Relaxed structures from a DFT study of the reaction SiH3CH3(g) → SiH3* + CH3* (dissociative adsorption; SiH3 goes to the Ge atom and CH3 to the Si atom) at the two atoms of one dimer (bare Si and bare Ge) on otherwise H-covered Si(001)-2×1

They can include metastable forms and reference structures, such as a clean host or a free molecule. Learned potentials proposed many of the starting structures, and made any amorphous part.

A slab (CGeH52Si112), relaxed in r2SCAN+rVV10 with the first 64 atoms held:
166
Lattice="15.3748 0 0 0 15.3748 0 0 0 25" pbc="T T F"
H 1.922 0.789 6
H 5.766 0.789 6
H 9.609 0.789 6
H 13.453 0.789 6
H 1.922 3.055 6
H 5.766 3.055 6
H 9.609 3.055 6
H 13.453 3.055 6
H 1.922 4.633 6
H 5.766 4.633 6
H 9.609 4.633 6
H 13.453 4.633 6
H 1.922 6.899 6
H 5.766 6.899 6
H 9.609 6.899 6
H 13.453 6.899 6
H 1.922 8.476 6
H 5.766 8.476 6
H 9.609 8.476 6
H 13.453 8.476 6
H 1.922 10.742 6
H 5.766 10.742 6
H 9.609 10.742 6
H 13.453 10.742 6
H 1.922 12.32 6
H 5.766 12.32 6
H 9.609 12.32 6
H 13.453 12.32 6
H 1.922 14.586 6
H 5.766 14.586 6
H 9.609 14.586 6
H 13.453 14.586 6
Si 1.922 1.922 6.968
Si 5.766 1.922 6.968
Si 9.609 1.922 6.968
Si 13.453 1.922 6.968
Si 1.922 5.766 6.968
Si 5.766 5.766 6.968
Si 9.609 5.766 6.968
Si 13.453 5.766 6.968
Si 1.922 9.609 6.968
Si 5.766 9.609 6.968
Si 9.609 9.609 6.968
Si 13.453 9.609 6.968
Si 1.922 13.453 6.968
Si 5.766 13.453 6.968
Si 9.609 13.453 6.968
Si 13.453 13.453 6.968
Si 0 1.922 8.327
Si 3.844 1.922 8.327
Si 7.687 1.922 8.327
Si 11.531 1.922 8.327
Si 0 5.766 8.327
Si 3.844 5.766 8.327
Si 7.687 5.766 8.327
Si 11.531 5.766 8.327
Si 0 9.609 8.327
Si 3.844 9.609 8.327
Si 7.687 9.609 8.327
Si 11.531 9.609 8.327
Si 0 13.453 8.327
Si 3.844 13.453 8.327
Si 7.687 13.453 8.327
Si 11.531 13.453 8.327
Si 3.878 0 9.686
Si 7.656 0 9.684
Si 11.565 0 9.683
Si 15.343 0 9.682
Si 3.875 3.844 9.685
Si 7.653 3.844 9.684
Si 11.561 3.844 9.684
Si 15.337 3.844 9.685
Si 3.875 7.687 9.684
Si 7.661 7.687 9.685
Si 11.568 7.687 9.684
Si 15.339 7.687 9.684
Si 3.876 11.531 9.684
Si 7.655 11.531 9.683
Si 11.565 11.532 9.682
Si 15.338 11.531 9.684
Si 1.923 0 10.958
Si 9.611 -0.001 10.958
Si 1.919 3.843 10.957
Si 9.605 3.846 10.96
Si 1.92 7.688 10.957
Si 9.614 7.687 10.96
Si 1.92 11.532 10.956
Si 9.609 11.533 10.954
Si 5.769 -0.001 11.129
Si 13.456 -0.001 11.122
Si 5.765 3.842 11.127
Si 13.448 3.848 11.128
Si 5.769 7.687 11.121
Si 13.454 7.688 11.13
Si 5.766 11.532 11.125
Si 13.45 11.526 11.128
Si 1.921 1.922 12.274
Si 9.615 1.922 12.271
Si 1.914 5.765 12.273
Si 9.644 5.768 12.283
Si 1.917 9.611 12.273
Si 9.652 9.611 12.272
Si 1.922 13.452 12.274
Si 9.614 13.452 12.274
Si 5.769 1.923 12.531
Si 13.453 1.921 12.52
Si 5.76 5.769 12.526
Si 13.427 5.767 12.532
Si 5.763 9.605 12.524
Si 13.429 9.609 12.533
Si 5.77 13.45 12.532
Si 13.453 13.453 12.521
Si 7.808 9.632 13.742
Si 0.106 1.921 13.764
Si 3.735 1.921 13.767
Si 7.805 1.921 13.768
Si 11.428 1.923 13.764
Si 7.797 5.744 13.763
Si 0.092 5.763 13.756
Si 3.727 5.766 13.77
Si 11.42 5.837 13.808
Si 11.421 9.538 13.806
Si 0.094 9.613 13.756
Si 3.731 9.611 13.769
Si 7.804 13.448 13.772
Si 11.428 13.449 13.766
Si 0.108 13.452 13.765
Si 3.735 13.453 13.768
Si 8.69 7.693 14.722
Si 0.716 -0.001 14.984
Si 3.124 -0.001 14.987
Si 8.416 -0.001 14.988
Si 10.825 -0.001 14.982
Si 0.708 3.847 14.982
Si 3.115 3.841 14.984
Si 8.449 3.836 14.984
Si 10.856 3.863 14.967
Si 0.687 7.688 14.972
Si 3.089 7.691 14.973
Si 0.712 11.528 14.983
Si 3.12 11.532 14.987
Si 8.445 11.528 14.986
Si 10.854 11.508 14.969
Ge 11.056 7.689 15.391
H 0.182 -0.001 16.379
H 3.659 0.001 16.381
H 7.881 0.002 16.383
H 11.357 0.001 16.377
H 0.178 3.845 16.378
H 3.649 3.842 16.381
H 7.908 3.84 16.377
H 11.362 3.836 16.372
H 5.592 5.84 16.444
H 0.167 7.687 16.372
H 3.584 7.698 16.383
H 8.044 7.691 16.379
H 5.934 8.88 16.387
H 0.18 11.529 16.378
H 3.656 11.528 16.382
H 7.892 11.498 16.375
H 11.364 11.534 16.373
Si 6.725 7.906 17.169
C 5.944 6.245 17.395
H 6.65 5.538 17.832
H 5.082 6.33 18.06
H 7.238 8.509 18.421

A slab (CGeH52Si112), relaxed in r2SCAN+rVV10 with the first 64 atoms held:
166
Lattice="15.3748 0 0 0 15.3748 0 0 0 25" pbc="T T F"
H 1.922 0.789 6
H 5.766 0.789 6
H 9.609 0.789 6
H 13.453 0.789 6
H 1.922 3.055 6
H 5.766 3.055 6
H 9.609 3.055 6
H 13.453 3.055 6
H 1.922 4.633 6
H 5.766 4.633 6
H 9.609 4.633 6
H 13.453 4.633 6
H 1.922 6.899 6
H 5.766 6.899 6
H 9.609 6.899 6
H 13.453 6.899 6
H 1.922 8.476 6
H 5.766 8.476 6
H 9.609 8.476 6
H 13.453 8.476 6
H 1.922 10.742 6
H 5.766 10.742 6
H 9.609 10.742 6
H 13.453 10.742 6
H 1.922 12.32 6
H 5.766 12.32 6
H 9.609 12.32 6
H 13.453 12.32 6
H 1.922 14.586 6
H 5.766 14.586 6
H 9.609 14.586 6
H 13.453 14.586 6
Si 1.922 1.922 6.968
Si 5.766 1.922 6.968
Si 9.609 1.922 6.968
Si 13.453 1.922 6.968
Si 1.922 5.766 6.968
Si 5.766 5.766 6.968
Si 9.609 5.766 6.968
Si 13.453 5.766 6.968
Si 1.922 9.609 6.968
Si 5.766 9.609 6.968
Si 9.609 9.609 6.968
Si 13.453 9.609 6.968
Si 1.922 13.453 6.968
Si 5.766 13.453 6.968
Si 9.609 13.453 6.968
Si 13.453 13.453 6.968
Si 0 1.922 8.327
Si 3.844 1.922 8.327
Si 7.687 1.922 8.327
Si 11.531 1.922 8.327
Si 0 5.766 8.327
Si 3.844 5.766 8.327
Si 7.687 5.766 8.327
Si 11.531 5.766 8.327
Si 0 9.609 8.327
Si 3.844 9.609 8.327
Si 7.687 9.609 8.327
Si 11.531 9.609 8.327
Si 0 13.453 8.327
Si 3.844 13.453 8.327
Si 7.687 13.453 8.327
Si 11.531 13.453 8.327
Si 3.877 0 9.684
Si 7.656 0 9.683
Si 11.567 0.001 9.682
Si 15.343 0 9.682
Si 3.874 3.843 9.683
Si 7.654 3.843 9.682
Si 11.564 3.844 9.684
Si 15.337 3.844 9.684
Si 3.875 7.688 9.684
Si 7.661 7.688 9.685
Si 11.568 7.688 9.685
Si 15.338 7.688 9.685
Si 3.874 11.531 9.684
Si 7.655 11.531 9.684
Si 11.564 11.53 9.685
Si 15.337 11.53 9.686
Si 1.923 -0.001 10.958
Si 9.612 0.003 10.955
Si 1.919 3.842 10.956
Si 9.607 3.844 10.956
Si 1.92 7.687 10.957
Si 9.613 7.69 10.963
Si 1.92 11.53 10.958
Si 9.608 11.53 10.959
Si 5.768 0.002 11.125
Si 13.456 0 11.123
Si 5.765 3.84 11.122
Si 13.45 3.849 11.13
Si 5.768 7.688 11.12
Si 13.454 7.687 11.133
Si 5.765 11.533 11.123
Si 13.449 11.523 11.132
Si 1.922 1.921 12.273
Si 9.614 1.923 12.272
Si 1.915 5.764 12.271
Si 9.65 5.766 12.277
Si 1.917 9.608 12.275
Si 9.648 9.61 12.285
Si 1.922 13.452 12.274
Si 9.619 13.456 12.267
Si 5.769 1.923 12.53
Si 13.453 1.921 12.523
Si 5.759 5.767 12.517
Si 13.431 5.766 12.537
Si 5.761 9.608 12.523
Si 13.429 9.605 12.542
Si 5.766 13.454 12.525
Si 13.453 13.452 12.523
Si 7.797 5.736 13.743
Si 0.108 1.921 13.765
Si 3.735 1.921 13.766
Si 7.803 1.927 13.769
Si 11.426 1.924 13.766
Si 0.098 5.764 13.761
Si 3.731 5.76 13.762
Si 11.42 5.833 13.809
Si 11.417 9.534 13.819
Si 0.099 9.607 13.763
Si 3.733 9.608 13.77
Si 7.797 9.636 13.756
Si 0.108 13.452 13.766
Si 3.736 13.453 13.767
Si 7.803 13.461 13.754
Si 11.427 13.451 13.766
Si 8.672 7.681 14.724
Si 0.717 0 14.985
Si 3.125 0 14.986
Si 8.414 0.002 14.984
Si 10.822 0 14.982
Si 0.714 3.845 14.983
Si 3.122 3.842 14.985
Si 8.441 3.843 14.987
Si 10.85 3.863 14.969
Si 0.705 7.684 14.981
Si 3.111 7.68 14.975
Si 0.713 11.527 14.984
Si 3.121 11.532 14.985
Si 10.849 11.512 14.971
Si 8.44 11.552 14.974
Ge 11.041 7.676 15.396
H 7.739 7.517 16.225
H 0.184 -0.001 16.38
H 3.662 0 16.38
H 11.352 -0.001 16.378
H 0.183 3.843 16.379
H 3.66 3.848 16.378
H 11.358 3.838 16.374
H 7.888 3.868 16.375
H 0.184 7.683 16.38
H 3.637 7.665 16.374
H 0.184 11.53 16.381
H 3.657 11.532 16.381
H 11.346 11.543 16.38
H 7.883 11.572 16.361
H 7.874 15.368 16.377
H 5.87 9.742 16.628
H 8.908 9.354 17.345
Si 7.768 8.431 17.489
C 6.114 9.259 17.576
H 5.323 8.55 17.817
H 6.135 10.034 18.347
H 8.019 7.432 18.553

A slab (CGeH52Si112), relaxed in r2SCAN+rVV10 with the first 64 atoms held:
166
Lattice="15.3748 0 0 0 15.3748 0 0 0 25" pbc="T T F"
H 1.922 0.789 6
H 5.766 0.789 6
H 9.609 0.789 6
H 13.453 0.789 6
H 1.922 3.055 6
H 5.766 3.055 6
H 9.609 3.055 6
H 13.453 3.055 6
H 1.922 4.633 6
H 5.766 4.633 6
H 9.609 4.633 6
H 13.453 4.633 6
H 1.922 6.899 6
H 5.766 6.899 6
H 9.609 6.899 6
H 13.453 6.899 6
H 1.922 8.476 6
H 5.766 8.476 6
H 9.609 8.476 6
H 13.453 8.476 6
H 1.922 10.742 6
H 5.766 10.742 6
H 9.609 10.742 6
H 13.453 10.742 6
H 1.922 12.32 6
H 5.766 12.32 6
H 9.609 12.32 6
H 13.453 12.32 6
H 1.922 14.586 6
H 5.766 14.586 6
H 9.609 14.586 6
H 13.453 14.586 6
Si 1.922 1.922 6.968
Si 5.766 1.922 6.968
Si 9.609 1.922 6.968
Si 13.453 1.922 6.968
Si 1.922 5.766 6.968
Si 5.766 5.766 6.968
Si 9.609 5.766 6.968
Si 13.453 5.766 6.968
Si 1.922 9.609 6.968
Si 5.766 9.609 6.968
Si 9.609 9.609 6.968
Si 13.453 9.609 6.968
Si 1.922 13.453 6.968
Si 5.766 13.453 6.968
Si 9.609 13.453 6.968
Si 13.453 13.453 6.968
Si 0 1.922 8.327
Si 3.844 1.922 8.327
Si 7.687 1.922 8.327
Si 11.531 1.922 8.327
Si 0 5.766 8.327
Si 3.844 5.766 8.327
Si 7.687 5.766 8.327
Si 11.531 5.766 8.327
Si 0 9.609 8.327
Si 3.844 9.609 8.327
Si 7.687 9.609 8.327
Si 11.531 9.609 8.327
Si 0 13.453 8.327
Si 3.844 13.453 8.327
Si 7.687 13.453 8.327
Si 11.531 13.453 8.327
Si 3.878 0 9.685
Si 7.656 0 9.684
Si 11.567 -0.001 9.683
Si 15.344 0 9.682
Si 3.873 3.844 9.684
Si 7.65 3.843 9.681
Si 11.564 3.845 9.684
Si 15.338 3.845 9.686
Si 3.875 7.687 9.684
Si 7.661 7.687 9.687
Si 11.57 7.687 9.686
Si 15.34 7.687 9.686
Si 3.873 11.531 9.683
Si 7.649 11.532 9.68
Si 11.563 11.53 9.685
Si 15.338 11.531 9.684
Si 1.923 0.001 10.958
Si 1.92 3.845 10.959
Si 9.604 3.839 10.951
Si 1.921 7.687 10.959
Si 9.617 7.685 10.965
Si 1.919 11.532 10.957
Si 9.601 11.534 10.951
Si 9.612 15.372 10.955
Si 5.768 -0.001 11.127
Si 13.457 0.001 11.123
Si 5.763 3.841 11.124
Si 13.45 3.85 11.133
Si 5.769 7.687 11.121
Si 13.456 7.687 11.134
Si 5.763 11.535 11.123
Si 13.451 11.527 11.13
Si 1.923 1.923 12.274
Si 9.617 1.919 12.267
Si 1.922 5.766 12.277
Si 9.649 5.758 12.279
Si 1.919 9.611 12.273
Si 9.647 9.611 12.277
Si 1.923 13.453 12.274
Si 9.613 13.452 12.271
Si 5.767 1.922 12.528
Si 13.456 1.922 12.524
Si 5.758 5.768 12.523
Si 13.438 5.768 12.544
Si 5.757 9.607 12.519
Si 13.441 9.609 12.536
Si 5.768 13.451 12.532
Si 13.456 13.455 12.523
Si 0.111 1.923 13.768
Si 3.736 1.922 13.769
Si 7.804 1.919 13.757
Si 11.427 1.925 13.764
Si 7.788 5.73 13.765
Si 0.105 5.767 13.766
Si 3.734 5.768 13.776
Si 11.42 5.819 13.814
Si 0.104 9.611 13.763
Si 3.731 9.611 13.769
Si 7.785 9.64 13.765
Si 11.425 9.561 13.801
Si 7.804 13.449 13.769
Si 0.11 13.453 13.766
Si 3.735 13.454 13.768
Si 11.428 13.454 13.762
Si 8.772 7.686 14.564
Si 0.718 0.001 14.986
Si 3.127 0.001 14.988
Si 8.414 0 14.985
Si 10.822 0.001 14.981
Si 0.717 3.846 14.987
Si 3.126 3.843 14.99
Si 8.442 3.825 14.987
Si 10.848 3.854 14.984
Si 0.711 7.69 14.983
Si 3.116 7.692 14.988
Si 0.716 11.53 14.985
Si 3.124 11.533 14.988
Si 8.448 11.538 14.993
Si 10.855 11.52 14.975
Ge 11.039 7.698 15.359
H 0.184 0 16.38
H 3.663 0 16.381
H 7.876 0.005 16.378
H 11.356 0 16.375
H 0.184 3.843 16.382
H 3.663 3.843 16.384
H 7.871 3.814 16.365
H 11.359 3.825 16.387
H 0.181 7.69 16.378
H 3.634 7.704 16.386
H 0.182 11.531 16.38
H 3.662 11.53 16.381
H 7.896 11.515 16.38
H 11.37 11.542 16.377
H 6.038 5.78 16.659
H 6.4 7.51 16.732
C 6.296 6.601 17.332
H 9.009 6.021 17.393
H 5.455 6.754 18.011
Si 7.852 6.228 18.302
H 7.673 5 19.118
H 8.175 7.361 19.205
